Relaxed surfaces of NbHfBC (Cmcm)

Miller indices refer to the conventional cell with roughly a = 3.3 Å, b = 18.6 Å, c = 3.2 Å. A slab's termination, or an adsorbate's site, needn't be the most stable one. Unless it was free, the lattice is the bulk crystal's, which may come from another functional.

A (111) slab (8 B, 8 C, 8 Hf and 8 Nb atoms), relaxed in r2SCAN:
32
Lattice="4.6128 0 0 -1.1845 9.1737 0 0 0 22.8707" pbc="T T F"
B 4.069 0.199 7.658
Nb 1.774 0.848 7.658
C 1.835 2.965 7.806
Hf 4.149 3.001 7.96
C -0.461 5.308 8.048
Hf 1.843 5.192 8.191
Nb -0.516 7.416 8.484
B 1.804 8.166 8.464
B 0.67 9.088 9.835
Nb 4.166 0.6 9.927
Hf 1.873 2.731 10.178
C 4.178 2.741 10.153
Hf -0.43 4.963 10.427
C 1.879 4.984 10.394
Nb 1.877 7.126 10.646
B -0.415 7.857 10.788
B 3.034 8.752 12.082
Nb 1.926 0.309 12.224
Hf 4.234 2.472 12.444
C 1.925 2.451 12.476
C -0.375 4.695 12.717
Hf 1.931 4.704 12.692
Nb -0.362 6.836 12.944
B 1.949 7.521 13.036
Nb 4.319 0.019 14.386
B 0.815 8.443 14.407
Hf 1.96 2.243 14.68
C 4.264 2.127 14.823
Hf -0.345 4.434 14.91
C 1.968 4.47 15.065
Nb 2.03 6.588 15.212
B -0.266 7.236 15.213

A (111) slab with H added as an adsorbate (16 B, 16 C, 1 H, 16 Hf and 16 Nb atoms), relaxed in r2SCAN with the first 32 atoms held:
65
Lattice="9.2256 0 0 -1.1845 9.1737 0 0 0 22.8707" pbc="T T F"
B 4.069 0.199 6.408
B 8.682 0.199 6.408
Nb 1.774 0.848 6.408
Nb 6.387 0.848 6.408
C 1.835 2.965 6.556
C 6.448 2.965 6.556
Hf 4.149 3.001 6.71
Hf 8.762 3.001 6.71
C -0.461 5.308 6.798
C 4.152 5.308 6.798
Hf 1.843 5.192 6.941
Hf 6.456 5.192 6.941
Nb -0.516 7.416 7.234
Nb 4.097 7.416 7.234
B 1.804 8.166 7.214
B 6.417 8.166 7.214
B 0.67 9.088 8.585
B 5.283 9.088 8.585
Nb 4.166 0.6 8.677
Nb 8.778 0.6 8.677
Hf 1.873 2.731 8.928
C 4.178 2.741 8.903
Hf 6.486 2.731 8.928
C 8.791 2.741 8.903
C 1.879 4.984 9.144
C 6.492 4.984 9.144
Hf -0.43 4.963 9.177
Hf 4.182 4.963 9.177
Nb 1.877 7.126 9.396
Nb 6.49 7.126 9.396
B -0.415 7.857 9.538
B 4.198 7.857 9.538
B 3.033 8.769 10.843
B 7.645 8.757 10.833
Nb 1.927 0.311 10.974
Nb 6.539 0.31 10.973
C 1.922 2.452 11.222
Hf 4.231 2.481 11.188
C 6.534 2.45 11.224
Hf 8.844 2.469 11.19
Hf 1.926 4.711 11.444
Hf 6.542 4.706 11.442
C -0.377 4.691 11.466
C 4.237 4.699 11.47
Nb -0.362 6.831 11.689
Nb 4.246 6.842 11.701
B 1.948 7.507 11.778
B 6.562 7.513 11.786
Nb 4.298 0.023 13.143
Nb 8.932 0.011 13.137
B 0.81 8.441 13.155
B 5.436 8.447 13.157
Hf 1.956 2.238 13.422
Hf 6.573 2.233 13.426
C 4.263 2.118 13.558
C 8.877 2.118 13.572
Hf -0.353 4.419 13.661
Hf 4.266 4.437 13.663
C 1.963 4.461 13.812
C 6.584 4.457 13.819
Nb 2.003 6.566 13.956
Nb 6.667 6.573 13.952
B -0.265 7.218 13.958
B 4.398 7.195 13.975
H 3.474 7.815 14.72

A (111) slab with H added as an adsorbate (16 B, 16 C, 1 H, 16 Hf and 16 Nb atoms), relaxed in r2SCAN with the first 32 atoms held:
65
Lattice="9.2256 0 0 -1.1845 9.1737 0 0 0 22.8707" pbc="T T F"
B 4.069 0.199 6.408
B 8.682 0.199 6.408
Nb 1.774 0.848 6.408
Nb 6.387 0.848 6.408
C 1.835 2.965 6.556
C 6.448 2.965 6.556
Hf 4.149 3.001 6.71
Hf 8.762 3.001 6.71
C -0.461 5.308 6.798
C 4.152 5.308 6.798
Hf 1.843 5.192 6.941
Hf 6.456 5.192 6.941
Nb -0.516 7.416 7.234
Nb 4.097 7.416 7.234
B 1.804 8.166 7.214
B 6.417 8.166 7.214
B 0.67 9.088 8.585
B 5.283 9.088 8.585
Nb 4.166 0.6 8.677
Nb 8.778 0.6 8.677
Hf 1.873 2.731 8.928
C 4.178 2.741 8.903
Hf 6.486 2.731 8.928
C 8.791 2.741 8.903
C 1.879 4.984 9.144
C 6.492 4.984 9.144
Hf -0.43 4.963 9.177
Hf 4.182 4.963 9.177
Nb 1.877 7.126 9.396
Nb 6.49 7.126 9.396
B -0.415 7.857 9.538
B 4.198 7.857 9.538
B 3.04 8.76 10.831
B 7.654 8.755 10.837
Nb 1.93 0.313 10.97
Nb 6.54 0.314 10.967
C 1.922 2.452 11.223
Hf 4.231 2.471 11.191
C 6.533 2.453 11.225
Hf 8.843 2.476 11.188
Hf 1.93 4.709 11.44
Hf 6.54 4.711 11.445
C -0.378 4.691 11.472
C 4.232 4.695 11.468
Nb -0.354 6.836 11.721
Nb 4.266 6.836 11.688
B 1.956 7.509 11.774
B 6.566 7.518 11.781
Nb 4.314 0.017 13.137
B 0.816 8.48 13.148
Nb 8.916 0.025 13.152
B 5.417 8.46 13.152
Hf 1.961 2.237 13.425
Hf 6.562 2.24 13.426
C 4.259 2.122 13.57
C 8.87 2.126 13.553
Hf -0.344 4.412 13.658
Hf 4.255 4.433 13.662
C 1.964 4.463 13.812
C 6.577 4.465 13.822
Nb 2.03 6.602 13.95
Nb 6.581 6.581 13.951
B 4.335 7.216 13.956
B -0.262 7.304 14.002
H 0.25 6.71 15.017

A (111) slab with H added as an adsorbate (16 B, 16 C, 1 H, 16 Hf and 16 Nb atoms), relaxed in r2SCAN with the first 32 atoms held:
65
Lattice="9.2256 0 0 -1.1845 9.1737 0 0 0 22.8707" pbc="T T F"
B 4.069 0.199 6.408
B 8.682 0.199 6.408
Nb 1.774 0.848 6.408
Nb 6.387 0.848 6.408
C 1.835 2.965 6.556
C 6.448 2.965 6.556
Hf 4.149 3.001 6.71
Hf 8.762 3.001 6.71
C -0.461 5.308 6.798
C 4.152 5.308 6.798
Hf 1.843 5.192 6.941
Hf 6.456 5.192 6.941
Nb -0.516 7.416 7.234
Nb 4.097 7.416 7.234
B 1.804 8.166 7.214
B 6.417 8.166 7.214
B 0.67 9.088 8.585
B 5.283 9.088 8.585
Nb 4.166 0.6 8.677
Nb 8.778 0.6 8.677
Hf 1.873 2.731 8.928
C 4.178 2.741 8.903
Hf 6.486 2.731 8.928
C 8.791 2.741 8.903
C 1.879 4.984 9.144
C 6.492 4.984 9.144
Hf -0.43 4.963 9.177
Hf 4.182 4.963 9.177
Nb 1.877 7.126 9.396
Nb 6.49 7.126 9.396
B -0.415 7.857 9.538
B 4.198 7.857 9.538
B 3.034 8.756 10.825
B 7.648 8.759 10.83
Nb 1.928 0.314 10.971
Nb 6.543 0.315 10.972
C 1.926 2.457 11.233
Hf 4.227 2.47 11.203
C 6.529 2.456 11.239
Hf 8.842 2.478 11.185
Hf 1.929 4.717 11.442
Hf 6.543 4.709 11.442
C -0.376 4.699 11.464
C 4.238 4.688 11.476
Nb -0.364 6.839 11.686
Nb 4.253 6.84 11.681
B 1.947 7.513 11.772
B 6.564 7.525 11.78
Nb 8.935 0.015 13.134
B 0.809 8.44 13.141
B 5.431 8.433 13.148
Nb 3.148 9.136 13.118
Hf 1.917 2.265 13.421
Hf 6.612 2.261 13.431
C 4.284 2.14 13.643
C 8.883 2.142 13.573
Hf -0.346 4.454 13.658
Hf 4.268 4.5 13.66
C 1.966 4.474 13.813
C 6.588 4.476 13.816
Nb 2.023 6.597 13.964
Nb 6.645 6.596 13.962
B -0.268 7.239 13.959
B 4.348 7.211 13.957
H 3.891 1.84 14.663

A (111) slab (16 B, 16 C, 16 Hf and 16 Nb atoms), relaxed in HSE06+D4 with the first 32 atoms held:
64
Lattice="9.2256 0 0 -1.1845 9.1737 0 0 0 22.8707" pbc="T T F"
B 4.069 0.199 6.408
B 8.682 0.199 6.408
Nb 1.774 0.848 6.408
Nb 6.387 0.848 6.408
C 1.835 2.965 6.556
C 6.448 2.965 6.556
Hf 4.149 3.001 6.71
Hf 8.762 3.001 6.71
C -0.461 5.308 6.798
C 4.152 5.308 6.798
Hf 1.843 5.192 6.941
Hf 6.456 5.192 6.941
Nb -0.516 7.416 7.234
Nb 4.097 7.416 7.234
B 1.804 8.166 7.214
B 6.417 8.166 7.214
B 0.67 9.088 8.585
B 5.283 9.088 8.585
Nb 4.166 0.6 8.677
Nb 8.778 0.6 8.677
Hf 1.873 2.731 8.928
C 4.178 2.741 8.903
Hf 6.486 2.731 8.928
C 8.791 2.741 8.903
C 1.879 4.984 9.144
C 6.492 4.984 9.144
Hf -0.43 4.963 9.177
Hf 4.182 4.963 9.177
Nb 1.877 7.126 9.396
Nb 6.49 7.126 9.396
B -0.415 7.857 9.538
B 4.198 7.857 9.538
B 3.037 8.758 10.811
B 7.65 8.758 10.811
Nb 1.927 0.311 10.955
Nb 6.539 0.311 10.955
C 1.924 2.436 11.207
C 6.536 2.436 11.207
Hf 4.232 2.474 11.176
Hf 8.844 2.474 11.176
C -0.377 4.705 11.45
Hf 1.928 4.701 11.422
C 4.236 4.705 11.45
Hf 6.541 4.701 11.422
Nb -0.364 6.834 11.664
Nb 4.249 6.834 11.664
B 1.95 7.508 11.746
B 6.563 7.508 11.746
Nb 4.318 0.009 13.097
Nb 8.931 0.009 13.097
B 0.807 8.448 13.12
B 5.419 8.448 13.12
Hf 1.957 2.235 13.404
Hf 6.57 2.235 13.404
C 4.262 2.109 13.535
C 8.875 2.109 13.535
Hf -0.351 4.435 13.631
Hf 4.262 4.435 13.631
C 1.964 4.483 13.787
C 6.577 4.483 13.787
Nb 2.02 6.592 13.91
Nb 6.633 6.592 13.91
B -0.273 7.239 13.912
B 4.34 7.239 13.912

A (111) slab with H added as an adsorbate (16 B, 16 C, 1 H, 16 Hf and 16 Nb atoms), relaxed in HSE06+D4 with the first 32 atoms held:
65
Lattice="9.2256 0 0 -1.1845 9.1737 0 0 0 22.8707" pbc="T T F"
B 4.069 0.199 6.408
B 8.682 0.199 6.408
Nb 1.774 0.848 6.408
Nb 6.387 0.848 6.408
C 1.835 2.965 6.556
C 6.448 2.965 6.556
Hf 4.149 3.001 6.71
Hf 8.762 3.001 6.71
C -0.461 5.308 6.798
C 4.152 5.308 6.798
Hf 1.843 5.192 6.941
Hf 6.456 5.192 6.941
Nb -0.516 7.416 7.234
Nb 4.097 7.416 7.234
B 1.804 8.166 7.214
B 6.417 8.166 7.214
B 0.67 9.088 8.585
B 5.283 9.088 8.585
Nb 4.166 0.6 8.677
Nb 8.778 0.6 8.677
Hf 1.873 2.731 8.928
C 4.178 2.741 8.903
Hf 6.486 2.731 8.928
C 8.791 2.741 8.903
C 1.879 4.984 9.144
C 6.492 4.984 9.144
Hf -0.43 4.963 9.177
Hf 4.182 4.963 9.177
Nb 1.877 7.126 9.396
Nb 6.49 7.126 9.396
B -0.415 7.857 9.538
B 4.198 7.857 9.538
B 3.034 8.777 10.823
B 7.646 8.765 10.811
Nb 1.928 0.312 10.954
Nb 6.539 0.31 10.952
C 1.92 2.437 11.203
C 6.531 2.434 11.206
Hf 4.229 2.481 11.17
Hf 8.842 2.468 11.173
C -0.38 4.7 11.448
Hf 1.922 4.71 11.426
Hf 6.538 4.702 11.422
C 4.233 4.708 11.452
Nb -0.369 6.829 11.656
Nb 4.243 6.84 11.667
B 1.946 7.493 11.741
B 6.56 7.497 11.748
Nb 4.294 0.014 13.104
Nb 8.928 0.001 13.096
B 0.804 8.437 13.106
B 5.429 8.447 13.111
Hf 1.952 2.232 13.397
Hf 6.569 2.225 13.401
C 4.258 2.096 13.522
C 8.872 2.098 13.536
Hf -0.36 4.418 13.632
Hf 4.259 4.439 13.634
C 1.958 4.472 13.78
C 6.58 4.468 13.787
Nb 1.992 6.571 13.907
Nb 6.655 6.576 13.9
B -0.276 7.215 13.903
B 4.389 7.192 13.917
H 3.456 7.818 14.657
